Relaxed crystal structures

AgZnGaS3 (C2221), relaxed in r2SCAN:
{"group": "C222_1", "cell": {"a": 5.713, "b": 15.872, "c": 5.512}, "sites": [["Ag", "4b", 0, 0.9126, 0.25], ["Zn", "4b", 0, 0.2524, 0.25], ["Ga", "4b", 0, 0.5837, 0.25], ["S", "4a", 0.2813, 0, 0], ["S", "8c", 0.2665, 0.1707, 0.475]]}

Ag2GaBS4 (I-4), relaxed in r2SCAN0:
{"group": "I-4", "cell": {"a": 5.622, "c": 9.461}, "sites": [["Ag", "2a", 0, 0, 0], ["Ag", "2c", 0, 0.5, 0.25], ["Ga", "2b", 0, 0, 0.5], ["B", "2d", 0, 0.5, 0.75], ["S", "8g", 0.1825, 0.28, 0.6365]]}
